Relaxed surfaces of Gd3Bi2O8 (Cm)

Miller indices refer to the conventional cell with roughly a = 13.2 Å, b = 3.8 Å, c = 9.6 Å, beta = 120.0°. A slab's termination, or an adsorbate's site, needn't be the most stable one. Unless it was free, the lattice is the bulk crystal's, which may come from another functional.

A (20-1) slab (8 Bi, 12 Gd and 32 O atoms), relaxed in RPBE with the first 26 atoms held:
52
Lattice="7.6164 0 0 -1.9045 8.5791 0 0 0 27.3506" pbc="T T F"
O -0.004 6.775 10.747
O 3.804 6.775 10.747
O 1.901 1.3 11.02
O 5.709 1.3 11.02
Gd -0.006 2.665 11.781
Gd 3.802 2.665 11.781
O 1.901 4.145 12.046
O 5.71 4.145 12.046
Bi -0.005 8.181 12.68
Bi 3.804 8.181 12.68
O -0.004 0.706 13.131
O 3.804 0.706 13.131
O -0.005 3.29 14.244
O 3.803 3.29 14.244
Bi 1.898 4.722 14.22
Bi 5.706 4.722 14.22
O -0.004 6.095 14.227
O 3.804 6.095 14.227
O 1.899 0.278 15.275
O 5.707 0.278 15.275
Gd -0.006 1.308 15.591
Gd 3.802 1.308 15.591
O 1.897 5.283 16.37
O 5.705 5.283 16.37
Gd -0.003 6.86 16.584
Gd 3.805 6.86 16.584
Bi -0.181 3.417 7.718
Bi 3.627 3.417 7.718
O 1.941 4.745 7.732
O 5.749 4.745 7.732
O 2.165 1.856 7.81
O 5.974 1.856 7.81
O 1.915 7.591 8.78
O 5.723 7.591 8.78
Gd 1.921 0.018 9.092
Gd 5.729 0.018 9.092
O -0.011 3.921 9.793
O 3.797 3.921 9.793
Gd 1.899 5.591 9.952
Gd 5.707 5.591 9.952
O 1.899 8.158 17.313
O 5.707 8.158 17.313
O -0.012 2.571 17.529
O 3.796 2.571 17.529
Gd 1.902 4.233 18.37
Gd 5.71 4.233 18.37
O -0.005 5.433 18.525
O 3.804 5.433 18.525
Bi -0.009 1.122 19.112
Bi 3.799 1.122 19.112
O 1.894 2.212 19.644
O 5.702 2.212 19.644

A (20-1) slab (8 Bi, 12 Gd and 32 O atoms, net moment 1.1 μB), relaxed in RPBE with the first 36 atoms held:
52
Lattice="7.6164 0 0 -1.9045 8.5791 0 0 0 27.3506" pbc="T T F"
Bi -0.181 3.417 6.468
Bi 3.627 3.417 6.468
O 1.941 4.745 6.482
O 5.749 4.745 6.482
O 2.165 1.856 6.56
O 5.974 1.856 6.56
O 1.915 7.591 7.53
O 5.723 7.591 7.53
Gd 1.921 0.018 7.842
Gd 5.729 0.018 7.842
O -0.011 3.921 8.543
O 3.797 3.921 8.543
Gd 1.899 5.591 8.702
Gd 5.707 5.591 8.702
O -0.004 6.775 9.497
O 3.804 6.775 9.497
O 1.901 1.3 9.77
O 5.709 1.3 9.77
Gd -0.006 2.665 10.531
Gd 3.802 2.665 10.531
O 1.901 4.145 10.796
O 5.71 4.145 10.796
Bi -0.005 8.181 11.43
Bi 3.804 8.181 11.43
O -0.004 0.706 11.881
O 3.804 0.706 11.881
O -0.005 3.29 12.994
O 3.803 3.29 12.994
Bi 1.898 4.722 12.97
Bi 5.706 4.722 12.97
O -0.004 6.095 12.977
O 3.804 6.095 12.977
O 1.899 0.278 14.025
O 5.707 0.278 14.025
Gd -0.006 1.308 14.341
Gd 3.802 1.308 14.341
O 1.898 5.372 15.085
O 5.706 5.372 15.085
Gd -0.005 6.867 15.463
Gd 3.804 6.867 15.464
O 1.899 8.196 16.15
O 5.707 8.196 16.15
O -0.009 2.597 16.281
O 3.799 2.597 16.281
Gd 1.901 4.226 17.083
Gd 5.709 4.226 17.083
O -0.005 5.433 17.288
O 3.803 5.433 17.288
Bi -0.007 1.168 17.895
Bi 3.801 1.168 17.895
O 1.896 2.267 18.401
O 5.704 2.267 18.401

A (20-1) slab (8 Bi, 12 Gd and 32 O atoms), relaxed in RPBE with the first 34 atoms held:
52
Lattice="7.6164 0 0 -1.9045 8.5791 0 0 0 27.3506" pbc="T T F"
O 1.894 2.212 6.457
O 5.702 2.212 6.457
Bi -0.009 1.122 6.989
Bi 3.799 1.122 6.989
O -0.005 5.433 7.575
O 3.804 5.433 7.575
Gd 1.902 4.233 7.731
Gd 5.71 4.233 7.731
O -0.012 2.571 8.572
O 3.796 2.571 8.572
O 1.899 8.158 8.788
O 5.707 8.158 8.788
Gd -0.003 6.86 9.517
Gd 3.805 6.86 9.517
O 1.897 5.283 9.731
O 5.705 5.283 9.731
Gd -0.006 1.308 10.51
Gd 3.802 1.308 10.51
O 1.899 0.278 10.825
O 5.707 0.278 10.825
O -0.005 3.29 11.856
O 3.803 3.29 11.856
Bi 1.898 4.722 11.881
Bi 5.706 4.722 11.881
O -0.004 6.095 11.874
O 3.804 6.095 11.874
O -0.004 0.706 12.97
O 3.804 0.706 12.97
Bi -0.005 8.181 13.421
Bi 3.804 8.181 13.421
O 1.901 4.145 14.055
O 5.71 4.145 14.055
Gd -0.006 2.665 14.32
Gd 3.802 2.665 14.32
O 1.891 1.312 15.078
O 5.715 1.287 15.083
O -0.008 6.749 15.391
O 3.818 6.754 15.396
Gd 5.704 5.631 16.089
O 3.872 3.911 16.239
Gd 1.923 5.545 16.17
O -0.071 3.945 16.495
Gd 0.044 8.572 16.972
Gd 3.78 8.559 16.991
O 1.908 7.504 17.323
O 5.715 7.648 17.361
Bi 3.781 3.345 18.237
O 2.54 1.715 18.342
O 5.612 1.991 18.301
O 2.25 4.71 18.43
Bi -0.369 3.45 18.531
O 5.496 4.727 18.505

A (20-1) slab with H added as an adsorbate (8 Bi, 12 Gd, 1 H and 32 O atoms, net moment 0.4 μB), relaxed in RPBE with the first 34 atoms held:
53
Lattice="7.6164 0 0 -1.9045 8.5791 0 0 0 27.3506" pbc="T T F"
O 1.894 2.212 6.457
O 5.702 2.212 6.457
Bi -0.009 1.122 6.989
Bi 3.799 1.122 6.989
O -0.005 5.433 7.575
O 3.804 5.433 7.575
Gd 1.902 4.233 7.731
Gd 5.71 4.233 7.731
O -0.012 2.571 8.572
O 3.796 2.571 8.572
O 1.899 8.158 8.788
O 5.707 8.158 8.788
Gd -0.003 6.86 9.517
Gd 3.805 6.86 9.517
O 1.897 5.283 9.731
O 5.705 5.283 9.731
Gd -0.006 1.308 10.51
Gd 3.802 1.308 10.51
O 1.899 0.278 10.825
O 5.707 0.278 10.825
O -0.005 3.29 11.856
O 3.803 3.29 11.856
Bi 1.898 4.722 11.881
Bi 5.706 4.722 11.881
O -0.004 6.095 11.874
O 3.804 6.095 11.874
O -0.004 0.706 12.97
O 3.804 0.706 12.97
Bi -0.005 8.181 13.421
Bi 3.804 8.181 13.421
O 1.901 4.145 14.055
O 5.71 4.145 14.055
Gd -0.006 2.665 14.32
Gd 3.802 2.665 14.32
O 1.901 1.298 15.008
O 5.709 1.296 14.994
O -0.043 6.772 15.292
O 3.832 6.796 15.291
Gd 1.893 5.573 16.13
Gd 5.708 5.585 16.074
O -0.035 3.868 16.322
O 3.82 3.97 16.351
Gd 1.905 0.032 16.961
Gd 5.677 0.047 16.963
O 1.888 7.591 17.234
O 5.703 7.636 17.36
O 5.311 1.857 18.134
O 1.974 1.959 18.156
O 1.773 4.848 18.303
Bi 3.783 3.324 18.418
Bi 0.242 3.4 18.409
O 5.789 4.972 18.367
H 5.778 5.838 18.812

A (20-1) slab with N added as an adsorbate (8 Bi, 12 Gd, 1 N and 32 O atoms, net moment 2.1 μB), relaxed in RPBE with the first 36 atoms held:
53
Lattice="7.6164 0 0 -1.9045 8.5791 0 0 0 27.3506" pbc="T T F"
Bi -0.181 3.417 6.468
Bi 3.627 3.417 6.468
O 1.941 4.745 6.482
O 5.749 4.745 6.482
O 2.165 1.856 6.56
O 5.974 1.856 6.56
O 1.915 7.591 7.53
O 5.723 7.591 7.53
Gd 1.921 0.018 7.842
Gd 5.729 0.018 7.842
O -0.011 3.921 8.543
O 3.797 3.921 8.543
Gd 1.899 5.591 8.702
Gd 5.707 5.591 8.702
O -0.004 6.775 9.497
O 3.804 6.775 9.497
O 1.901 1.3 9.77
O 5.709 1.3 9.77
Gd -0.006 2.665 10.531
Gd 3.802 2.665 10.531
O 1.901 4.145 10.796
O 5.71 4.145 10.796
Bi -0.005 8.181 11.43
Bi 3.804 8.181 11.43
O -0.004 0.706 11.881
O 3.804 0.706 11.881
O -0.005 3.29 12.994
O 3.803 3.29 12.994
Bi 1.898 4.722 12.97
Bi 5.706 4.722 12.97
O -0.004 6.095 12.977
O 3.804 6.095 12.977
O 1.899 0.278 14.025
O 5.707 0.278 14.025
Gd -0.006 1.308 14.341
Gd 3.802 1.308 14.341
O 1.897 5.331 15.093
O 5.684 5.428 15.098
Gd -0.001 6.854 15.464
Gd 3.78 6.863 15.53
O -0.204 2.631 16.206
O -1.824 8.248 16.171
O 1.876 8.166 16.15
O 3.788 2.524 16.341
Gd 1.86 4.148 17.072
Gd 5.678 4.254 17.107
O 0.016 5.403 17.273
O 3.719 5.374 17.273
Bi -0.226 1.185 17.812
Bi 3.954 0.998 17.924
O 1.568 2.029 18.389
O 5.706 2.432 18.513
N 4.044 8.306 18.46

A (20-1) slab with N added as an adsorbate (8 Bi, 12 Gd, 1 N and 32 O atoms, net moment 0.1 μB), relaxed in RPBE with the first 34 atoms held:
53
Lattice="7.6164 0 0 -1.9045 8.5791 0 0 0 27.3506" pbc="T T F"
O 1.894 2.212 6.457
O 5.702 2.212 6.457
Bi -0.009 1.122 6.989
Bi 3.799 1.122 6.989
O -0.005 5.433 7.575
O 3.804 5.433 7.575
Gd 1.902 4.233 7.731
Gd 5.71 4.233 7.731
O -0.012 2.571 8.572
O 3.796 2.571 8.572
O 1.899 8.158 8.788
O 5.707 8.158 8.788
Gd -0.003 6.86 9.517
Gd 3.805 6.86 9.517
O 1.897 5.283 9.731
O 5.705 5.283 9.731
Gd -0.006 1.308 10.51
Gd 3.802 1.308 10.51
O 1.899 0.278 10.825
O 5.707 0.278 10.825
O -0.005 3.29 11.856
O 3.803 3.29 11.856
Bi 1.898 4.722 11.881
Bi 5.706 4.722 11.881
O -0.004 6.095 11.874
O 3.804 6.095 11.874
O -0.004 0.706 12.97
O 3.804 0.706 12.97
Bi -0.005 8.181 13.421
Bi 3.804 8.181 13.421
O 1.901 4.145 14.055
O 5.71 4.145 14.055
Gd -0.006 2.665 14.32
Gd 3.802 2.665 14.32
O 1.898 1.338 15.139
O 5.665 1.289 15.099
O 3.891 6.732 15.593
O -0.153 6.83 15.597
Gd 5.729 5.356 15.873
Gd 1.794 5.658 16.135
O 4.08 3.817 16.525
O -0.015 3.988 16.478
Gd 3.807 8.539 16.89
Gd 1.79 0.156 17.027
O 1.84 7.846 17.346
O -0.253 1.196 17.736
O 5.69 6.841 17.979
O 2.013 4.863 18.313
O 2.246 2.067 18.409
Bi 0.293 3.132 18.432
Bi 3.665 3.637 18.574
N 5.863 6.791 19.309
O 5.803 5.658 19.777
